Relaxed crystal structures

Cu2HgSnSe2S2 (C2), relaxed in r2SCAN+rVV10:
{"group": "C2", "cell": {"a": 12.484, "b": 5.687, "c": 5.702, "beta": 116.71}, "sites": [["Cu", "4c", 0.2502, 0, 0.2792], ["Hg", "2a", 0, 0.4966, 0], ["Sn", "2b", 0, 0.0127, 0.5], ["Se", "4c", 0.1449, 0.762, 0.886], ["S", "4c", 0.1391, 0.245, 0.3968]]}

Cu2HgGeTe2S2 (C2), relaxed in r2SCAN+rVV10:
{"group": "C2", "cell": {"a": 12.464, "b": 5.809, "c": 5.813, "beta": 116.15}, "sites": [["Cu", "4c", 0.2498, 0, 0.3041], ["Hg", "2a", 0, 0.4951, 0], ["Ge", "2b", 0, 0.0446, 0.5], ["Te", "4c", 0.1441, 0.7829, 0.8711], ["S", "4c", 0.1313, 0.244, 0.3982]]}
